Relaxed structures: Os(0001) on LaInO3(001) (orthorhombic perovskite structure)

The metal film is strained to fit the substrate, and the learned potential PET-MAD placed it. DFT then relaxed the substrate's upper half and the film's two nearest planes, with the rest of the film rigid.

The interface (16 In, 16 La, 48 O and 60 Os atoms), relaxed in r2SCAN+rVV10:
140
Lattice="0 8.2191 0 -11.8685 0 0 0 0 29.7289" pbc="T T F"
O -8.086 4.197 5.5
O -2.152 4.197 5.5
O -8.086 8.13 5.5
O -2.152 8.13 5.5
O -11.554 2.054 5.646
O -5.62 2.054 5.646
La -9.175 2.054 6.011
La -3.24 2.054 6.011
La -9.125 6.163 6.271
La -3.191 6.163 6.271
In -6.187 0.082 6.353
In -0.253 0.082 6.353
In -6.187 4.025 6.353
In -0.253 4.025 6.353
O -11.597 6.163 6.522
O -5.663 6.163 6.522
O -10.207 0.404 7.445
O -4.272 0.404 7.445
O -10.206 3.704 7.445
O -4.272 3.704 7.445
O -7.026 0.353 8.255
O -1.092 0.353 8.255
O -7.026 3.756 8.256
O -1.091 3.756 8.256
O -8.638 6.164 8.518
O -2.704 6.164 8.518
In -8.923 0.009 9.166
In -2.988 0.009 9.166
La -11.576 2.054 9.151
La -5.642 2.054 9.151
In -8.922 4.099 9.167
In -2.988 4.099 9.167
La -6.223 6.164 9.259
La -0.289 6.164 9.259
O -9.187 2.054 9.793
O -3.253 2.054 9.793
O -10.692 4.597 10.318
O -4.758 4.597 10.318
O -10.692 7.732 10.318
O -4.758 7.732 10.318
O -1.802 4.623 10.91
O -7.751 7.699 10.927
O -1.808 7.733 10.922
O -7.767 4.592 10.951
O -6.269 2.05 11.454
O -0.263 2.051 11.488
La -3.301 6.173 11.908
In -5.988 0.008 12.033
In -0.015 0.005 12.024
In -5.977 4.083 12.046
In -0.035 4.101 12.041
La -9.2 6.162 11.993
La -2.727 2.024 12.172
La -8.702 2.078 12.203
O -11.616 6.16 12.564
O -5.739 6.15 12.597
O -4.189 0.45 13.163
O -4.226 3.548 13.249
O -10.148 0.464 13.292
O -10.181 3.67 13.357
O -1.311 3.648 13.735
O -1.262 0.323 13.782
O -7.271 0.529 13.765
O -7.263 3.594 13.781
O -2.72 6.102 14.176
O -8.736 6.181 14.337
La -5.617 2.017 14.736
La -11.796 2.022 14.783
La -6.283 6.161 14.845
La -0.353 6.233 14.754
In -8.911 0.03 15.1
In -8.887 4.1 15.115
In -3.01 4.132 15.082
In -3.049 8.035 15.065
O -3.098 1.905 15.546
O -9.608 2.074 15.658
O -5.132 7.987 15.671
O -5.107 4.405 15.816
O -11.203 8.011 15.996
O -11.478 4.476 16.265
Os -0.417 0.282 17.74
Os -2.763 1.612 17.656
Os -9.871 4.821 17.72
Os -2.664 7.016 17.705
Os -9.898 7.581 17.693
Os -5.155 7.974 17.713
Os -7.522 0.868 17.782
Os -9.802 2.093 17.752
Os -0.417 3.098 17.793
Os -7.538 3.633 17.765
Os -2.685 4.329 17.79
Os -5.176 5.139 17.773
Os -7.581 6.357 17.776
Os -5.234 2.48 17.859
Os -0.42 5.706 17.888
Os -3.549 0.087 19.809
Os -10.681 0.642 19.821
Os -5.957 1.086 19.848
Os -1.231 1.638 19.826
Os -5.96 6.587 19.828
Os -8.307 2.239 19.864
Os -3.537 2.831 19.854
Os -10.662 3.369 19.864
Os -5.967 3.856 19.87
Os -1.23 4.377 19.916
Os -8.321 4.973 19.873
Os -3.55 5.587 19.869
Os -10.652 6.125 19.879
Os -1.226 7.155 19.868
Os -8.334 7.704 19.866
Os -0.395 0.382 21.999
Os -7.516 0.93 21.999
Os -2.769 1.478 21.999
Os -9.89 2.026 21.999
Os -5.143 2.574 21.999
Os -0.395 3.122 21.999
Os -7.516 3.67 21.999
Os -2.769 4.218 21.999
Os -9.89 4.766 21.999
Os -5.143 5.314 21.999
Os -0.395 5.862 21.999
Os -7.516 6.41 21.999
Os -2.769 6.958 21.999
Os -9.89 7.506 21.999
Os -5.143 8.053 21.999
Os -3.56 0.017 24.154
Os -10.681 0.565 24.154
Os -5.934 1.113 24.154
Os -1.187 1.661 24.154
Os -8.308 2.209 24.154
Os -3.56 2.757 24.154
Os -10.681 3.305 24.154
Os -5.934 3.853 24.154
Os -1.187 4.401 24.154
Os -8.308 4.949 24.154
Os -3.56 5.496 24.154
Os -10.681 6.044 24.154
Os -5.934 6.592 24.154
Os -1.187 7.14 24.154
Os -8.308 7.688 24.154

The substrate's slab alone (16 In, 16 La and 48 O atoms), relaxed in r2SCAN+rVV10:
80
Lattice="0 8.2191 0 -11.8685 0 0 0 0 29.7289" pbc="T T F"
O -8.086 4.197 5.5
O -2.152 4.197 5.5
O -8.086 8.13 5.5
O -2.152 8.13 5.5
O -11.554 2.054 5.646
O -5.62 2.054 5.646
La -9.175 2.054 6.011
La -3.24 2.054 6.011
La -9.125 6.163 6.271
La -3.191 6.163 6.271
In -6.187 0.082 6.353
In -0.253 0.082 6.353
In -6.187 4.025 6.353
In -0.253 4.025 6.353
O -11.597 6.163 6.522
O -5.663 6.163 6.522
O -10.207 0.404 7.445
O -4.272 0.404 7.445
O -10.206 3.704 7.445
O -4.272 3.704 7.445
O -7.026 0.353 8.255
O -1.092 0.353 8.255
O -7.026 3.756 8.256
O -1.091 3.756 8.256
O -8.638 6.164 8.518
O -2.704 6.164 8.518
In -8.923 0.009 9.166
In -2.988 0.009 9.166
La -11.576 2.054 9.151
La -5.642 2.054 9.151
In -8.922 4.099 9.167
In -2.988 4.099 9.167
La -6.223 6.164 9.259
La -0.289 6.164 9.259
O -9.187 2.054 9.793
O -3.253 2.054 9.793
O -10.692 4.597 10.318
O -4.758 4.597 10.318
O -10.692 7.732 10.318
O -4.758 7.732 10.318
O -7.728 4.645 10.928
O -1.796 4.643 10.93
O -7.726 7.677 10.924
O -1.794 7.682 10.927
O -6.236 2.053 11.46
O -0.3 2.054 11.462
La -9.217 6.164 11.971
La -3.281 6.165 11.972
In -5.978 4.119 12.067
In -0.043 4.118 12.068
In -5.978 8.208 12.068
In -0.042 8.209 12.067
La -8.609 2.057 12.154
La -2.672 2.055 12.151
O -11.592 6.164 12.718
O -5.651 6.163 12.721
O -10.047 0.399 13.024
O -4.118 0.405 13.031
O -10.049 3.714 13.026
O -4.125 3.694 13.032
O -7.189 0.46 13.826
O -1.254 0.455 13.825
O -7.187 3.653 13.831
O -1.253 3.652 13.831
O -8.561 6.167 14.607
O -2.63 6.162 14.597
In -9.047 0.027 14.867
In -3.115 0.021 14.865
La -11.59 2.048 14.949
La -5.641 2.055 14.932
In -9.051 4.088 14.869
In -3.111 4.084 14.873
La -6.078 6.162 15.01
La -0.146 6.161 15.006
O -3.202 2.049 15.392
O -9.152 2.06 15.383
O -10.952 4.293 15.758
O -5.007 4.29 15.758
O -10.951 8.045 15.752
O -5.019 8.036 15.752

The strained film alone (60 Os atoms), relaxed in r2SCAN+rVV10:
60
Lattice="0 8.2191 0 -11.8685 0 0 0 0 29.7289" pbc="T T F"
Os -0.439 0.308 17.783
Os -7.53 0.913 17.774
Os -2.744 1.526 17.761
Os -9.875 2.07 17.768
Os -5.173 2.53 17.78
Os -0.431 3.051 17.785
Os -7.539 3.646 17.772
Os -2.744 4.267 17.762
Os -9.871 4.82 17.767
Os -5.169 5.267 17.785
Os -0.439 5.784 17.785
Os -7.518 6.394 17.772
Os -2.747 7.006 17.761
Os -9.882 7.543 17.768
Os -5.166 8.01 17.782
Os -3.559 0.081 19.856
Os -10.681 0.633 19.851
Os -5.949 1.137 19.851
Os -1.213 1.666 19.854
Os -8.321 2.248 19.856
Os -3.561 2.821 19.852
Os -10.678 3.374 19.852
Os -5.954 3.872 19.851
Os -1.214 4.404 19.855
Os -8.32 4.989 19.855
Os -3.558 5.562 19.854
Os -10.68 6.113 19.852
Os -5.949 6.617 19.853
Os -1.214 7.145 19.853
Os -8.322 7.726 19.854
Os -0.395 0.382 21.999
Os -7.516 0.93 21.999
Os -2.769 1.478 21.999
Os -9.89 2.026 21.999
Os -5.143 2.574 21.999
Os -0.395 3.122 21.999
Os -7.516 3.67 21.999
Os -2.769 4.218 21.999
Os -9.89 4.766 21.999
Os -5.143 5.314 21.999
Os -0.395 5.862 21.999
Os -7.516 6.41 21.999
Os -2.769 6.958 21.999
Os -9.89 7.506 21.999
Os -5.143 8.053 21.999
Os -3.56 0.017 24.154
Os -10.681 0.565 24.154
Os -5.934 1.113 24.154
Os -1.187 1.661 24.154
Os -8.308 2.209 24.154
Os -3.56 2.757 24.154
Os -10.681 3.305 24.154
Os -5.934 3.853 24.154
Os -1.187 4.401 24.154
Os -8.308 4.949 24.154
Os -3.56 5.496 24.154
Os -10.681 6.044 24.154
Os -5.934 6.592 24.154
Os -1.187 7.14 24.154
Os -8.308 7.688 24.154

The substrate's slab alone (16 In, 16 La and 48 O atoms), relaxed in r2SCAN+rVV10:
80
Lattice="0 8.2191 0 -11.8685 0 0 0 0 29.7289" pbc="T T F"
O -8.086 4.197 5.5
O -2.152 4.197 5.5
O -8.086 8.13 5.5
O -2.152 8.13 5.5
O -11.554 2.054 5.646
O -5.62 2.054 5.646
La -9.175 2.054 6.011
La -3.24 2.054 6.011
La -9.125 6.163 6.271
La -3.191 6.163 6.271
In -6.187 0.082 6.353
In -0.253 0.082 6.353
In -6.187 4.025 6.353
In -0.253 4.025 6.353
O -11.597 6.163 6.522
O -5.663 6.163 6.522
O -10.207 0.404 7.445
O -4.272 0.404 7.445
O -10.206 3.704 7.445
O -4.272 3.704 7.445
O -7.026 0.353 8.255
O -1.092 0.353 8.255
O -7.026 3.756 8.256
O -1.091 3.756 8.256
O -8.638 6.164 8.518
O -2.704 6.164 8.518
In -8.923 0.009 9.166
In -2.988 0.009 9.166
La -11.576 2.054 9.151
La -5.642 2.054 9.151
In -8.922 4.099 9.167
In -2.988 4.099 9.167
La -6.223 6.164 9.259
La -0.289 6.164 9.259
O -9.187 2.054 9.793
O -3.253 2.054 9.793
O -10.692 4.597 10.318
O -4.758 4.597 10.318
O -10.692 7.732 10.318
O -4.758 7.732 10.318
O -7.711 4.656 10.916
O -1.777 4.656 10.916
O -7.711 7.67 10.916
O -1.776 7.67 10.916
O -6.24 2.054 11.456
O -0.306 2.054 11.456
La -9.197 6.164 11.991
La -3.263 6.164 11.991
In -5.965 0.004 12.081
In -0.031 0.004 12.081
La -8.621 2.054 12.11
La -2.687 2.054 12.11
In -5.965 4.105 12.081
In -0.031 4.105 12.081
O -11.605 6.164 12.75
O -5.671 6.164 12.75
O -10.004 0.358 12.997
O -4.069 0.358 12.997
O -10.003 3.749 12.997
O -4.069 3.749 12.997
O -7.252 0.405 13.796
O -1.318 0.405 13.796
O -7.252 3.703 13.796
O -1.318 3.703 13.796
O -8.637 6.163 14.741
O -2.703 6.163 14.741
In -9.163 0.081 14.898
In -3.229 0.081 14.898
In -9.163 4.026 14.898
In -3.229 4.026 14.898
La -6.165 6.163 14.987
La -0.231 6.163 14.987
La -6.214 2.054 15.23
La -0.28 2.054 15.23
O -8.593 2.054 15.601
O -2.658 2.054 15.601
O -11.063 4.192 15.75
O -5.129 4.192 15.75
O -11.063 8.134 15.751
O -5.129 8.134 15.751

The strained film alone (60 Os atoms), relaxed in r2SCAN+rVV10:
60
Lattice="0 8.2191 0 -11.8685 0 0 0 0 29.7289" pbc="T T F"
Os -7.225 0.157 18.102
Os -2.477 0.704 18.102
Os -9.598 1.252 18.102
Os -4.851 1.8 18.102
Os -0.103 2.348 18.102
Os -7.225 2.896 18.102
Os -2.477 3.444 18.102
Os -9.598 3.992 18.102
Os -4.851 4.54 18.102
Os -0.103 5.088 18.102
Os -7.225 5.636 18.102
Os -2.477 6.184 18.102
Os -9.598 6.732 18.102
Os -4.851 7.28 18.102
Os -0.103 7.828 18.102
Os -5.646 0.386 20.183
Os -0.899 0.934 20.183
Os -8.02 1.482 20.183
Os -3.272 2.03 20.183
Os -10.393 2.578 20.183
Os -5.646 3.126 20.183
Os -0.899 3.674 20.183
Os -8.02 4.222 20.183
Os -3.272 4.77 20.183
Os -10.393 5.318 20.183
Os -5.646 5.866 20.183
Os -0.899 6.414 20.183
Os -8.02 6.962 20.183
Os -3.272 7.51 20.183
Os -10.393 8.057 20.183
Os -7.218 0.154 22.324
Os -2.47 0.702 22.324
Os -9.591 1.25 22.324
Os -4.844 1.798 22.324
Os -0.096 2.346 22.324
Os -7.218 2.894 22.324
Os -2.47 3.442 22.324
Os -9.591 3.99 22.324
Os -4.844 4.538 22.324
Os -0.096 5.086 22.324
Os -7.218 5.633 22.324
Os -2.47 6.181 22.324
Os -9.591 6.729 22.324
Os -4.844 7.277 22.324
Os -0.096 7.825 22.324
Os -5.635 0.337 24.48
Os -0.888 0.885 24.48
Os -8.009 1.433 24.48
Os -3.261 1.981 24.48
Os -10.382 2.528 24.48
Os -5.635 3.076 24.48
Os -0.888 3.624 24.48
Os -8.009 4.172 24.48
Os -3.261 4.72 24.48
Os -10.382 5.268 24.48
Os -5.635 5.816 24.48
Os -0.888 6.364 24.48
Os -8.009 6.912 24.48
Os -3.261 7.46 24.48
Os -10.382 8.008 24.48
